Relaxed structures from a DFT study of P on N's site next to a vacancy of N in GaN (P63mc)

They can include metastable forms and reference structures, such as a clean host or a free molecule. Learned potentials proposed many of the starting structures, and made any amorphous part.

A periodic cell (Ga150N148P, charge +1), relaxed in HSE06:
299
Lattice="15.9242 0 0 -7.9621 13.7908 0 0 0 15.534" pbc="T T T"
Ga 0 1.824 0
Ga 3.186 1.827 0.001
Ga 12.743 1.845 0.001
Ga 1.608 4.524 0.009
Ga -1.615 4.551 0.003
Ga 4.784 4.574 0.003
Ga 7.962 4.602 0
Ga -3.183 7.356 0.002
Ga 6.37 7.361 0.01
Ga 9.55 7.355 -0.001
Ga -4.82 10.116 0
Ga 4.743 10.126 0.012
Ga 7.938 10.118 0.003
Ga -6.374 12.869 0
Ga -3.208 12.906 0.001
Ga 0.012 12.856 0.003
Ga 3.22 12.937 0.004
Ga 6.38 12.875 0.004
Ga -0.009 7.128 0.09
Ga 3.174 7.234 0.06
Ga -1.745 10.221 0.078
Ga 1.952 10.213 0.075
N 6.371 1.838 1.949
N 9.557 1.842 1.95
N 0.002 1.834 1.952
N 3.185 1.835 1.953
N 12.743 1.84 1.952
N -1.594 4.586 1.956
N 1.599 4.584 1.958
N 4.778 4.596 1.952
N 7.961 4.598 1.952
N 11.147 4.597 1.95
N 0.002 7.305 2.016
N -3.182 7.355 1.956
N 3.184 7.356 1.969
N 6.37 7.355 1.956
N 9.552 7.356 1.951
N -4.786 10.113 1.953
N -1.62 10.132 2.008
N 1.658 10.131 2.004
N 4.783 10.112 1.963
N 7.957 10.113 1.951
N -6.371 12.87 1.952
N -3.188 12.877 1.954
N 0.008 12.866 1.955
N 3.197 12.885 1.955
N 6.373 12.871 1.953
Ga 1.593 0.915 2.591
Ga 4.778 0.922 2.593
Ga 7.966 0.922 2.584
Ga 11.15 0.932 2.594
Ga 14.333 0.92 2.591
Ga -0.003 3.667 2.594
Ga 3.191 3.666 2.598
Ga 6.375 3.673 2.59
Ga 9.555 3.679 2.588
Ga 12.734 3.674 2.593
Ga -1.613 6.416 2.619
Ga 1.595 6.407 2.632
Ga 4.796 6.425 2.604
Ga 7.967 6.433 2.592
Ga 11.144 6.434 2.586
Ga -3.203 9.188 2.611
Ga 0.011 9.194 2.551
Ga 3.214 9.191 2.645
Ga 6.379 9.192 2.598
Ga 9.55 9.193 2.59
Ga -4.779 11.952 2.59
Ga -1.595 11.973 2.613
Ga 1.607 11.976 2.611
Ga 4.783 11.962 2.596
Ga 7.964 11.952 2.592
N 1.594 0.918 4.542
N 4.779 0.921 4.542
N 7.964 0.924 4.536
N 11.148 0.924 4.543
N 14.332 0.919 4.542
N 0.001 3.674 4.543
N 3.189 3.674 4.546
N 6.371 3.677 4.541
N 9.554 3.679 4.54
N 12.737 3.676 4.543
N 4.782 6.431 4.546
N 7.962 6.435 4.543
N 11.143 6.434 4.538
N 0.007 9.194 4.52
N 6.372 9.192 4.546
N 9.552 9.193 4.541
N -4.778 11.952 4.54
N 4.78 11.951 4.544
N 7.963 11.951 4.543
N -1.6 6.429 4.56
N 1.603 6.427 4.566
N -3.192 9.19 4.555
N 3.198 9.185 4.575
N -1.592 11.961 4.555
N 1.597 11.959 4.556
Ga 0.001 1.835 5.179
Ga 3.186 1.834 5.181
Ga 6.372 1.838 5.178
Ga 9.554 1.842 5.177
Ga 12.741 1.84 5.18
Ga -1.594 4.588 5.182
Ga 1.594 4.582 5.186
Ga 4.781 4.59 5.183
Ga 7.963 4.596 5.179
Ga 11.145 4.597 5.178
Ga 3.195 7.345 5.195
Ga -3.194 7.351 5.182
Ga -0.002 7.356 5.169
Ga 6.375 7.354 5.183
Ga 9.554 7.355 5.178
Ga -4.783 10.116 5.179
Ga -1.59 10.113 5.163
Ga 1.592 10.114 5.173
Ga 4.79 10.118 5.19
Ga 7.966 10.114 5.18
Ga -6.369 12.871 5.179
Ga -3.19 12.875 5.18
Ga 0.001 12.882 5.178
Ga 3.192 12.879 5.18
Ga 6.374 12.873 5.179
N 0.001 1.836 7.13
N 3.185 1.837 7.132
N 6.37 1.84 7.13
N 9.554 1.841 7.13
N 12.741 1.839 7.131
N -1.592 4.589 7.129
N 1.594 4.587 7.132
N 4.779 4.595 7.135
N 7.962 4.597 7.131
N 11.146 4.597 7.13
N 3.192 7.349 7.139
N -3.192 7.352 7.126
N 0 7.352 7.124
N 6.37 7.354 7.135
N 9.553 7.355 7.131
N -4.784 10.116 7.128
N -1.594 10.114 7.119
N 1.595 10.115 7.13
N 4.785 10.117 7.138
N 7.963 10.114 7.132
N -6.37 12.871 7.13
N -3.19 12.875 7.128
N 0 12.88 7.124
N 3.192 12.878 7.127
N 6.373 12.873 7.13
Ga -1.602 6.429 7.746
Ga 1.595 6.426 7.747
Ga -3.193 9.191 7.746
Ga -0.005 9.193 7.745
Ga 3.193 9.192 7.747
Ga -1.594 11.96 7.746
Ga 1.593 11.967 7.741
Ga 1.593 0.918 7.766
Ga 4.778 0.92 7.766
Ga 7.962 0.924 7.767
Ga 11.148 0.926 7.764
Ga 14.333 0.921 7.765
Ga -0.001 3.672 7.767
Ga 3.187 3.672 7.769
Ga 6.372 3.676 7.768
Ga 9.555 3.679 7.766
Ga 12.737 3.677 7.766
Ga 4.784 6.43 7.77
Ga 7.965 6.434 7.768
Ga 11.143 6.434 7.768
Ga 6.377 9.193 7.766
Ga 9.554 9.193 7.767
Ga -4.779 11.953 7.765
Ga 4.781 11.96 7.762
Ga 7.964 11.953 7.766
N 1.592 0.918 9.719
N 4.778 0.922 9.718
N 7.962 0.923 9.72
N 11.147 0.926 9.716
N 14.332 0.921 9.718
N -0.001 3.675 9.719
N 3.188 3.675 9.721
N 6.37 3.678 9.722
N 9.553 3.68 9.719
N 12.736 3.677 9.717
N -1.608 6.425 9.694
N 1.603 6.422 9.699
N 4.78 6.433 9.728
N 7.961 6.436 9.722
N 11.143 6.436 9.721
N -3.202 9.188 9.695
N -0.005 9.192 9.705
N 3.199 9.189 9.709
N 6.374 9.192 9.722
N 9.55 9.193 9.72
N -4.778 11.952 9.718
N -1.593 11.968 9.695
N 1.594 11.976 9.69
N 4.779 11.959 9.717
N 7.962 11.952 9.72
Ga -1.596 4.592 10.348
Ga 1.593 4.586 10.35
Ga -0.006 7.323 10.287
Ga 3.182 7.343 10.323
Ga -3.187 7.355 10.347
Ga -1.624 10.13 10.291
Ga 1.601 10.139 10.258
Ga 4.793 10.125 10.323
Ga -3.187 12.875 10.349
Ga -0.003 12.876 10.347
Ga 3.186 12.883 10.346
Ga 0.001 1.836 10.353
Ga 3.185 1.835 10.353
Ga 6.37 1.839 10.355
Ga 9.553 1.843 10.353
Ga 12.74 1.841 10.351
Ga 4.779 4.59 10.356
Ga 7.963 4.597 10.355
Ga 11.145 4.598 10.354
Ga 6.374 7.354 10.356
Ga 9.554 7.355 10.356
Ga -4.782 10.113 10.351
Ga 7.965 10.116 10.356
Ga -6.369 12.871 10.354
Ga 6.374 12.877 10.353
N -0.002 7.308 12.224
N -1.63 10.134 12.229
N 1.617 10.151 12.212
N 0.001 1.836 12.306
N 3.184 1.836 12.305
N 6.37 1.839 12.309
N 9.552 1.842 12.307
N 12.742 1.84 12.302
N -1.593 4.591 12.302
N 1.595 4.592 12.305
N 4.774 4.601 12.313
N 7.959 4.6 12.308
N 11.146 4.6 12.308
N -3.181 7.359 12.307
N 3.175 7.361 12.322
N 6.363 7.358 12.313
N 9.552 7.356 12.31
N -4.785 10.113 12.305
N 4.782 10.125 12.307
N 7.952 10.113 12.311
N -6.372 12.87 12.307
N -3.188 12.874 12.302
N 0.002 12.866 12.308
N 3.19 12.882 12.299
N 6.37 12.873 12.307
Ga -0.012 9.188 12.666
Ga 3.176 9.215 12.743
Ga 1.593 0.917 12.942
Ga 4.777 0.919 12.939
Ga 7.963 0.918 12.944
Ga 11.148 0.933 12.936
Ga 14.332 0.923 12.941
Ga -0.003 3.671 12.938
Ga 3.186 3.669 12.94
Ga 6.372 3.676 12.941
Ga 9.553 3.681 12.942
Ga 12.736 3.677 12.938
Ga -1.593 6.428 12.934
Ga 1.571 6.424 12.933
Ga 4.782 6.433 12.94
Ga 7.963 6.436 12.944
Ga 11.148 6.439 12.943
Ga -3.187 9.2 12.936
Ga 6.371 9.191 12.946
Ga 9.549 9.195 12.941
Ga -4.779 11.953 12.941
Ga -1.598 11.951 12.936
Ga 1.602 11.967 12.938
Ga 4.777 11.975 12.943
Ga 7.962 11.954 12.943
N 1.592 0.915 14.896
N 4.775 0.936 14.891
N 7.97 0.912 14.898
N 14.329 0.917 14.895
N 11.155 0.953 14.888
N -0.003 3.662 14.896
N 3.201 3.657 14.894
N 6.374 3.679 14.895
N 9.549 3.686 14.895
N 12.724 3.667 14.89
N -1.621 6.372 14.894
N 1.624 6.361 14.895
N 4.77 6.447 14.899
N 7.95 6.442 14.898
N 11.144 6.441 14.898
N -3.231 9.202 14.896
P 0.112 9.205 14.882
N 6.319 9.198 14.9
N 9.519 9.193 14.895
N 7.957 11.95 14.896
N -4.785 11.955 14.897
N -1.623 12.008 14.893
N 1.663 12.002 14.894
N 4.78 11.961 14.897
Ga 6.375 1.834 15.531
Ga 9.553 1.848 15.531
Ga 11.143 4.6 15.531

A periodic cell (Ga150N148P, net moment 1 μB), relaxed in HSE06:
299
Lattice="15.9242 0 0 -7.9621 13.7908 0 0 0 15.534" pbc="T T T"
Ga 0 1.812 0.007
Ga 3.187 1.823 0.004
Ga 12.737 1.823 0.004
Ga -1.615 4.519 0.026
Ga 1.615 4.519 0.026
Ga 4.778 4.59 0.002
Ga 7.962 4.595 -0.001
Ga 11.145 4.59 0.002
Ga -3.187 7.349 0.007
Ga 3.186 7.349 0.007
Ga 7.962 10.108 -0.001
Ga -1.757 10.196 0.039
Ga 1.757 10.196 0.039
Ga 0 7.106 0.106
N 6.368 1.839 1.949
N 9.556 1.839 1.949
N -3.192 12.875 1.948
N 0 12.87 1.944
N 3.191 12.875 1.948
N 0 1.827 1.96
N 3.183 1.832 1.957
N 12.74 1.832 1.957
N -1.596 4.571 1.976
N 1.595 4.571 1.976
N 4.776 4.592 1.957
N 7.962 4.596 1.954
N 11.148 4.592 1.957
N 0 7.304 2.025
N -3.185 7.351 1.962
N 3.185 7.351 1.962
N 6.37 7.351 1.952
N 9.553 7.351 1.952
N -4.787 10.111 1.952
N -1.619 10.124 1.976
N 1.619 10.124 1.976
N 4.787 10.111 1.952
N 7.962 10.11 1.953
N -6.372 12.867 1.952
N 6.372 12.867 1.952
Ga 1.593 0.912 2.594
Ga 4.777 0.92 2.589
Ga 7.962 0.922 2.579
Ga 11.146 0.92 2.589
Ga 14.331 0.912 2.594
Ga 0 3.661 2.61
Ga 3.192 3.665 2.604
Ga 6.37 3.677 2.59
Ga 9.553 3.677 2.59
Ga 12.732 3.665 2.604
Ga -1.613 6.41 2.619
Ga 1.612 6.41 2.619
Ga 4.781 6.431 2.591
Ga 7.962 6.433 2.59
Ga 11.143 6.431 2.591
Ga -3.203 9.186 2.601
Ga 0 9.187 2.553
Ga 3.202 9.186 2.601
Ga 6.374 9.189 2.591
Ga 9.549 9.189 2.591
Ga -4.781 11.95 2.586
Ga 4.78 11.95 2.586
Ga 7.962 11.948 2.589
Ga -1.597 11.967 2.591
Ga 1.596 11.967 2.591
N 1.592 0.919 4.546
N 4.776 0.926 4.54
N 7.962 0.93 4.532
N 11.148 0.926 4.54
N 14.331 0.919 4.546
N 6.369 3.682 4.543
N 9.554 3.682 4.543
N 4.779 6.435 4.545
N 7.962 6.437 4.544
N 11.144 6.435 4.545
N -3.194 9.19 4.546
N 0 9.198 4.518
N 3.194 9.19 4.546
N 6.372 9.191 4.543
N 9.551 9.191 4.543
N -4.78 11.953 4.537
N -1.595 11.966 4.536
N 1.595 11.966 4.536
N 4.779 11.953 4.537
N 7.962 11.951 4.542
N 0 3.676 4.56
N 3.186 3.678 4.555
N 12.737 3.678 4.555
N -1.601 6.429 4.562
N 1.6 6.429 4.562
Ga -1.598 10.121 5.149
Ga 1.597 10.121 5.149
Ga 0 1.836 5.186
Ga 3.184 1.84 5.183
Ga 6.369 1.844 5.176
Ga 9.554 1.844 5.176
Ga 12.74 1.84 5.183
Ga -1.594 4.594 5.196
Ga 1.593 4.594 5.196
Ga 4.779 4.599 5.185
Ga 7.962 4.599 5.18
Ga 11.145 4.599 5.185
Ga -3.19 7.352 5.186
Ga 0 7.358 5.163
Ga 3.189 7.352 5.186
Ga 6.37 7.354 5.183
Ga 9.554 7.354 5.183
Ga -4.784 10.116 5.175
Ga 4.783 10.116 5.175
Ga 7.962 10.113 5.179
Ga -6.371 12.871 5.178
Ga -3.192 12.879 5.171
Ga 0 12.884 5.164
Ga 3.191 12.879 5.171
Ga 6.371 12.871 5.178
N 0 1.842 7.136
N 3.18 1.849 7.134
N 6.367 1.849 7.128
N 9.556 1.849 7.128
N 12.744 1.849 7.134
N -1.589 4.609 7.148
N 1.588 4.609 7.148
N 4.775 4.605 7.138
N 7.962 4.603 7.134
N 11.148 4.605 7.138
N -3.181 7.355 7.136
N 0 7.372 7.115
N 3.181 7.355 7.136
N 6.367 7.356 7.137
N 9.557 7.356 7.137
N -4.786 10.12 7.124
N -1.609 10.134 7.097
N 1.608 10.134 7.097
N 4.785 10.12 7.124
N 7.962 10.115 7.131
N -6.372 12.875 7.13
N -3.197 12.888 7.118
N 0 12.891 7.109
N 3.196 12.888 7.118
N 6.372 12.875 7.13
Ga -3.193 9.198 7.743
Ga 0 9.227 7.697
Ga 3.192 9.198 7.743
Ga -1.597 11.977 7.731
Ga 1.596 11.977 7.731
Ga 1.591 0.922 7.769
Ga 4.774 0.931 7.764
Ga 7.962 0.933 7.762
Ga 11.15 0.931 7.764
Ga 14.332 0.922 7.769
Ga 0 3.68 7.775
Ga 3.182 3.687 7.773
Ga 6.368 3.686 7.77
Ga 9.555 3.686 7.77
Ga 12.742 3.687 7.773
Ga 4.772 6.442 7.779
Ga 7.962 6.44 7.772
Ga 11.152 6.442 7.779
Ga -1.58 6.453 7.775
Ga 1.579 6.453 7.775
Ga 6.371 9.197 7.767
Ga 9.553 9.197 7.767
Ga -4.779 11.957 7.762
Ga 4.779 11.957 7.762
Ga 7.962 11.954 7.766
N 0 9.292 9.622
N 1.591 0.92 9.72
N 4.771 0.939 9.715
N 7.962 0.94 9.714
N 11.153 0.939 9.715
N 14.332 0.921 9.72
N 0 3.677 9.724
N 3.176 3.692 9.724
N 6.366 3.69 9.722
N 9.558 3.69 9.722
N 12.748 3.692 9.724
N 4.76 6.446 9.735
N 7.962 6.443 9.726
N 11.164 6.446 9.735
N -1.559 6.463 9.741
N 1.558 6.463 9.741
N -3.199 9.192 9.689
N 3.198 9.192 9.689
N 6.371 9.195 9.719
N 9.553 9.195 9.719
N -4.778 11.956 9.714
N -1.602 12.006 9.674
N 1.601 12.006 9.674
N 4.777 11.956 9.714
N 7.962 11.952 9.718
Ga -4.779 10.115 10.349
Ga 4.778 10.115 10.349
Ga -1.63 10.168 10.257
Ga 1.629 10.168 10.257
Ga -3.193 12.891 10.346
Ga 0 12.889 10.336
Ga 3.192 12.891 10.346
Ga 0 1.837 10.358
Ga 3.178 1.85 10.354
Ga 12.746 1.85 10.354
Ga 6.367 1.85 10.354
Ga 9.557 1.85 10.354
Ga -1.58 4.61 10.359
Ga 1.58 4.61 10.359
Ga 4.77 4.605 10.361
Ga 7.962 4.604 10.358
Ga 11.153 4.605 10.361
Ga -3.158 7.365 10.37
Ga 3.158 7.365 10.37
Ga 6.362 7.358 10.359
Ga 9.561 7.358 10.359
Ga 0 7.47 10.373
Ga 7.962 10.113 10.354
Ga -6.37 12.871 10.353
Ga 6.37 12.871 10.353
N -1.638 10.151 12.191
N 1.637 10.151 12.191
N 0 1.813 12.31
N 3.183 1.829 12.305
N 6.368 1.844 12.307
N 9.555 1.844 12.307
N 12.741 1.829 12.305
N -1.59 4.555 12.307
N 1.589 4.555 12.307
N 4.77 4.598 12.313
N 7.962 4.599 12.309
N 11.154 4.598 12.313
N -3.094 7.336 12.333
N 3.094 7.336 12.333
N 6.35 7.347 12.313
N 9.574 7.347 12.313
N -4.773 10.1 12.301
N 4.772 10.1 12.301
N 7.962 10.104 12.305
N -6.369 12.859 12.306
N -3.188 12.875 12.298
N 0 12.875 12.294
N 3.188 12.875 12.298
N 6.368 12.859 12.306
Ga 0 9.104 12.457
Ga 1.595 0.904 12.944
Ga 4.778 0.918 12.938
Ga 7.962 0.922 12.939
Ga 11.145 0.918 12.938
Ga 14.328 0.904 12.944
Ga 3.19 3.661 12.947
Ga 6.368 3.682 12.945
Ga 9.555 3.682 12.945
Ga 12.733 3.661 12.947
Ga 7.962 6.436 12.944
Ga -3.161 9.193 12.931
Ga 3.16 9.193 12.931
Ga 6.366 9.189 12.941
Ga 9.557 9.189 12.941
Ga -4.773 11.942 12.936
Ga -1.591 11.947 12.923
Ga 1.59 11.947 12.923
Ga 4.772 11.942 12.936
Ga 7.962 11.942 12.941
Ga 0 3.643 12.952
Ga -1.489 6.369 12.999
Ga 1.488 6.369 12.999
Ga 4.74 6.435 12.951
Ga 11.184 6.435 12.951
P 0 9.116 14.72
N 1.594 0.908 14.898
N 4.775 0.93 14.891
N 7.962 0.919 14.892
N 11.149 0.93 14.891
N 14.329 0.908 14.898
N 0 3.645 14.909
N 3.203 3.646 14.899
N 12.721 3.646 14.899
N 6.371 3.677 14.898
N 9.552 3.677 14.898
N -1.635 6.338 14.947
N 1.634 6.338 14.947
N 4.776 6.429 14.902
N 7.962 6.43 14.896
N 11.148 6.429 14.902
N -3.259 9.189 14.889
N 3.258 9.189 14.889
N 6.39 9.184 14.892
N 9.534 9.184 14.892
N 7.962 11.944 14.895
N -4.786 11.95 14.893
N -1.628 11.999 14.883
N 1.627 11.999 14.883
N 4.785 11.95 14.893
Ga 6.371 1.838 15.528
Ga 9.553 1.838 15.528
Ga 6.37 7.348 15.53
Ga 9.553 7.348 15.53
Ga -4.823 10.111 15.531
Ga 4.822 10.111 15.531
Ga -6.375 12.864 15.532
Ga -3.208 12.899 15.527
Ga 0 12.866 15.522
Ga 3.208 12.899 15.527
Ga 6.374 12.864 15.532

A periodic cell (Ga150N148P, charge -1), relaxed in HSE06:
299
Lattice="15.9242 0 0 -7.9621 13.7908 0 0 0 15.534" pbc="T T T"
Ga -0.001 1.805 0.007
Ga 3.188 1.817 0.005
Ga 12.735 1.817 0.005
Ga -1.617 4.509 0.035
Ga 1.616 4.509 0.035
Ga 4.774 4.589 0.002
Ga 7.961 4.595 -0.001
Ga 11.148 4.589 0.002
Ga -3.18 7.34 0.005
Ga 3.179 7.34 0.005
Ga -1.738 10.18 0.018
Ga 1.737 10.18 0.017
Ga -0.001 7.097 0.106
N 6.367 1.839 1.949
N 9.555 1.839 1.949
N -4.788 10.109 1.949
N 4.787 10.109 1.949
N -3.193 12.874 1.945
N -0.001 12.873 1.937
N 3.192 12.874 1.945
N -0.001 1.819 1.963
N 3.183 1.827 1.96
N 12.739 1.827 1.96
N -1.596 4.56 1.989
N 1.594 4.56 1.989
N 4.775 4.59 1.959
N 7.961 4.595 1.955
N 11.148 4.59 1.959
N -3.19 7.35 1.966
N -0.001 7.305 2.029
N 3.188 7.35 1.966
N 6.37 7.349 1.951
N 9.553 7.349 1.951
N -1.616 10.122 1.963
N 1.615 10.122 1.963
N 7.961 10.107 1.953
N -6.373 12.863 1.952
N 6.371 12.863 1.952
Ga -0.001 9.184 2.546
Ga 1.593 0.908 2.595
Ga 4.777 0.918 2.588
Ga 7.961 0.922 2.577
Ga 11.145 0.918 2.588
Ga 14.33 0.908 2.595
Ga -0.001 3.654 2.617
Ga 3.192 3.661 2.608
Ga 6.369 3.677 2.59
Ga 9.553 3.677 2.59
Ga 12.731 3.661 2.608
Ga -1.614 6.406 2.612
Ga 1.612 6.406 2.612
Ga 4.78 6.431 2.592
Ga 7.961 6.434 2.59
Ga 11.143 6.431 2.592
Ga -3.201 9.184 2.591
Ga 3.2 9.184 2.591
Ga 6.372 9.186 2.589
Ga 9.55 9.186 2.589
Ga -4.78 11.946 2.583
Ga 4.779 11.946 2.583
Ga 7.961 11.944 2.589
Ga -1.596 11.964 2.579
Ga 1.595 11.964 2.579
N 1.592 0.918 4.548
N 4.775 0.928 4.539
N 7.961 0.933 4.53
N 11.147 0.928 4.539
N 14.331 0.918 4.548
N 6.369 3.684 4.545
N 9.554 3.684 4.545
N 4.78 6.435 4.547
N 7.961 6.438 4.546
N 11.143 6.435 4.547
N -3.197 9.19 4.537
N -0.001 9.203 4.51
N 3.196 9.19 4.537
N 6.372 9.191 4.542
N 9.551 9.191 4.542
N 7.961 11.95 4.543
N -4.781 11.953 4.535
N -1.597 11.971 4.524
N 1.595 11.971 4.524
N 4.779 11.953 4.535
N -0.001 3.673 4.567
N 3.187 3.678 4.559
N 12.736 3.678 4.559
N -1.602 6.428 4.556
N 1.6 6.428 4.556
Ga -1.602 10.125 5.134
Ga 1.601 10.125 5.134
Ga -0.001 1.835 5.19
Ga 3.183 1.841 5.186
Ga 6.368 1.846 5.176
Ga 9.554 1.846 5.176
Ga 12.74 1.841 5.186
Ga -1.594 4.597 5.198
Ga 1.592 4.597 5.198
Ga 4.777 4.601 5.189
Ga 7.961 4.601 5.183
Ga 11.145 4.601 5.189
Ga -3.187 7.353 5.184
Ga -0.001 7.359 5.154
Ga 3.186 7.353 5.184
Ga 6.368 7.354 5.186
Ga 9.555 7.354 5.186
Ga -4.783 10.115 5.174
Ga 4.781 10.115 5.174
Ga 7.961 10.111 5.18
Ga -6.371 12.87 5.18
Ga -3.192 12.88 5.167
Ga -0.001 12.885 5.156
Ga 3.191 12.88 5.167
Ga 6.37 12.87 5.18
N -0.001 1.843 7.139
N 3.177 1.852 7.135
N 6.366 1.853 7.128
N 9.557 1.853 7.128
N 12.746 1.852 7.135
N -1.588 4.614 7.147
N 1.586 4.614 7.147
N 4.773 4.609 7.141
N 7.961 4.606 7.136
N 11.149 4.609 7.141
N -3.179 7.358 7.132
N -0.001 7.383 7.1
N 3.177 7.358 7.132
N 6.364 7.357 7.14
N 9.558 7.357 7.14
N -4.787 10.121 7.122
N -1.622 10.147 7.072
N 1.621 10.147 7.072
N 4.785 10.121 7.122
N 7.961 10.114 7.132
N -6.373 12.876 7.131
N -3.201 12.894 7.113
N -0.001 12.897 7.1
N 3.199 12.894 7.113
N 6.372 12.876 7.131
Ga -3.189 9.199 7.742
Ga -0.001 9.25 7.659
Ga 3.187 9.199 7.742
Ga -1.598 11.982 7.724
Ga 1.596 11.982 7.724
Ga 1.591 0.923 7.773
Ga 4.771 0.936 7.765
Ga 7.961 0.937 7.761
Ga 11.151 0.936 7.765
Ga 14.332 0.923 7.773
Ga -0.001 3.685 7.78
Ga 3.177 3.693 7.778
Ga 6.365 3.691 7.773
Ga 9.557 3.691 7.773
Ga 12.746 3.693 7.778
Ga 4.763 6.447 7.787
Ga 7.961 6.444 7.778
Ga 11.16 6.447 7.787
Ga -1.571 6.462 7.785
Ga 1.57 6.462 7.785
Ga 6.368 9.197 7.771
Ga 9.554 9.197 7.771
Ga -4.778 11.958 7.763
Ga 4.777 11.958 7.763
Ga 7.961 11.953 7.768
N -0.001 9.358 9.546
N 1.591 0.919 9.722
N 4.768 0.948 9.715
N 11.155 0.948 9.715
N 14.331 0.919 9.722
N 7.961 0.952 9.712
N -0.001 3.675 9.725
N 3.171 3.697 9.725
N 6.363 3.698 9.724
N 9.56 3.698 9.724
N 12.752 3.697 9.725
N 7.961 6.448 9.731
N -1.542 6.473 9.739
N 1.54 6.473 9.739
N 4.748 6.453 9.742
N 11.175 6.453 9.742
N -3.194 9.193 9.686
N 3.192 9.193 9.686
N 6.368 9.196 9.721
N 9.555 9.196 9.721
N -4.777 11.956 9.714
N -1.607 12.027 9.664
N 1.605 12.027 9.664
N 4.775 11.956 9.714
N 7.961 11.95 9.719
Ga -1.623 10.183 10.244
Ga 1.621 10.183 10.244
Ga -3.195 12.899 10.346
Ga -0.001 12.897 10.331
Ga 3.193 12.899 10.346
Ga -0.001 1.839 10.362
Ga 3.174 1.856 10.359
Ga 6.364 1.857 10.354
Ga 9.558 1.857 10.354
Ga 12.749 1.856 10.359
Ga -1.574 4.623 10.373
Ga 1.572 4.623 10.373
Ga 4.763 4.61 10.366
Ga 7.961 4.608 10.361
Ga 11.16 4.61 10.366
Ga -3.13 7.365 10.392
Ga 3.128 7.365 10.392
Ga 6.353 7.358 10.366
Ga 9.569 7.358 10.366
Ga -0.001 7.552 10.396
Ga -4.77 10.112 10.352
Ga 4.769 10.112 10.352
Ga 7.961 10.11 10.356
Ga -6.37 12.869 10.355
Ga 6.368 12.869 10.355
N -1.647 10.184 12.178
N 1.646 10.184 12.178
N -0.001 1.789 12.312
N 3.185 1.819 12.308
N 12.737 1.819 12.308
N 6.367 1.85 12.307
N 9.556 1.85 12.307
N -1.599 4.514 12.309
N 1.598 4.514 12.309
N 4.766 4.597 12.317
N 7.961 4.601 12.311
N 11.156 4.597 12.317
N -3.038 7.318 12.349
N 3.037 7.318 12.349
N 6.337 7.341 12.318
N 9.586 7.341 12.318
N -4.766 10.09 12.303
N 4.764 10.09 12.303
N 7.961 10.095 12.307
N -6.367 12.847 12.307
N 6.366 12.847 12.307
N -3.192 12.883 12.297
N -0.001 12.889 12.289
N 3.19 12.883 12.297
Ga -0.001 9.089 12.364
Ga 1.598 0.895 12.944
Ga 4.778 0.919 12.939
Ga 7.961 0.929 12.936
Ga 11.144 0.919 12.939
Ga 14.324 0.895 12.944
Ga -0.001 3.625 12.948
Ga 3.186 3.656 12.949
Ga 6.364 3.689 12.946
Ga 9.558 3.689 12.946
Ga 12.737 3.656 12.949
Ga 7.961 6.438 12.944
Ga -3.134 9.18 12.923
Ga 3.132 9.18 12.923
Ga 6.358 9.182 12.94
Ga 9.564 9.182 12.94
Ga -4.766 11.933 12.933
Ga 4.765 11.933 12.933
Ga 7.961 11.934 12.94
Ga -1.591 11.953 12.916
Ga 1.589 11.953 12.916
Ga -1.329 6.333 13.032
Ga 1.327 6.333 13.031
Ga 4.698 6.438 12.95
Ga 11.225 6.438 12.95
P -0.001 9.089 14.659
N 1.595 0.9 14.9
N 4.777 0.926 14.893
N 7.961 0.921 14.891
N 11.145 0.926 14.893
N 14.327 0.9 14.9
N -0.001 3.633 14.914
N 3.206 3.635 14.904
N 12.717 3.635 14.904
N 6.371 3.677 14.9
N 9.551 3.677 14.9
N 4.776 6.425 14.903
N 7.961 6.43 14.897
N 11.147 6.425 14.903
N -3.255 9.183 14.887
N 3.253 9.183 14.887
N 6.388 9.181 14.893
N 9.535 9.181 14.893
N -4.784 11.945 14.891
N 4.783 11.945 14.891
N 7.961 11.939 14.896
N -1.625 11.996 14.879
N 1.623 11.996 14.879
N -1.647 6.32 14.992
N 1.645 6.32 14.992
Ga 6.37 1.838 15.527
Ga 9.553 1.838 15.527
Ga 6.366 7.344 15.526
Ga 9.556 7.344 15.526
Ga -4.815 10.105 15.525
Ga 4.814 10.105 15.525
Ga 7.961 10.102 15.532
Ga -6.373 12.857 15.53
Ga -3.205 12.892 15.523
Ga -0.001 12.865 15.514
Ga 3.204 12.892 15.523
Ga 6.372 12.857 15.53
